Relaxed structures from a DFT study of a free-standing (001) film of 2 cation layers cut from polar orthorhombic (Pca21) HfO2; polar axis c, 1×2 cell, with 1 × (O²⁻ added on the positive face and O²⁻ taken off on the negative face) per 52 Å² cell, faces named by its polarization as cut

They can include metastable forms, forms that only their symmetry keeps from distorting, and reference structures, such as a clean host or a free molecule. Many lattices were held, and may come from another functional. Learned potentials proposed many of the starting structures, and made any amorphous part.

A film (8 Hf and 16 O atoms), relaxed in r2SCAN+rVV10:
24
Lattice="5.0147 0 0 0 10.4495 0 0 0 18.6" pbc="T T F"
O 2.521 1.395 7.008
O 0.014 6.619 7.048
O 4.846 3.818 7.149
O 0.197 9.421 7.15
Hf 1.423 0.158 8.065
Hf 3.62 2.632 8.065
Hf 0.725 5.238 8.217
Hf 4.318 8.001 8.217
O 2.293 4.002 8.817
O 2.75 9.236 8.817
O 0.014 1.395 8.896
O 2.522 6.619 8.896
O 2.522 1.395 9.704
O 0.015 6.619 9.704
O 4.8 4.002 9.783
O 0.243 9.236 9.784
Hf 3.233 5.238 10.383
Hf 1.811 8.001 10.384
Hf 3.931 0.158 10.535
Hf 1.113 2.632 10.535
O 2.338 3.818 11.45
O 2.705 9.422 11.45
O 0.015 1.395 11.592
O 2.524 6.62 11.552

A film (8 Hf and 16 O atoms), relaxed in r2SCAN+rVV10:
24
Lattice="5.0147 0 0 0 10.4495 0 0 0 19.2" pbc="T T F"
O 2.664 3.031 6.996
O 2.63 6.388 7.471
O 0.073 1.191 7.724
Hf 1.778 4.614 7.654
O 2.301 9.308 7.678
O 4.901 4.341 7.9
Hf 3.957 2.624 8.438
Hf 3.049 7.848 8.694
Hf 1.139 10.431 8.794
O 4.926 8.48 9.252
O 2.335 3.92 9.449
O 2.586 1.299 9.527
O 2.361 6.647 10.242
O 2.244 9.184 10.338
O 4.665 3.372 10.44
O 0.181 0.84 10.467
Hf 1.483 2.533 10.95
Hf 3.427 4.965 10.931
Hf 0.695 7.842 11.035
Hf 3.541 0.033 11.241
O 4.873 6.179 11.519
O 2.218 4.026 12.073
O 4.648 9.074 12.114
O 2.418 1.246 12.204

A film (8 Hf and 16 O atoms), relaxed in r2SCAN+rVV10:
24
Lattice="5.0147 0 0 0 10.4495 0 0 0 19.4" pbc="T T F"
O 4.694 6.422 6.978
O 4.91 3.505 7.07
O 2.497 1.235 7.333
Hf 0.63 5.016 8.078
Hf 3.965 7.744 8.146
O 0.57 8.928 8.179
Hf 3.66 2.596 8.264
Hf 1.515 0.228 8.65
O 2.326 4.092 8.695
O 2.253 6.625 8.699
O 4.82 1.128 9.071
O 2.917 9.278 9.461
O 4.7 4.133 9.604
O 4.759 6.733 9.676
O 2.463 1.559 9.994
Hf 1.402 7.927 10.182
Hf 3.129 5.247 10.278
Hf 4.033 0.331 10.932
O 0.553 9.544 10.933
O 2.433 6.826 11.349
O 4.957 1.902 11.707
O 2.517 4.023 11.661
Hf 1.829 2.196 11.796
O 2.757 0.592 12.422
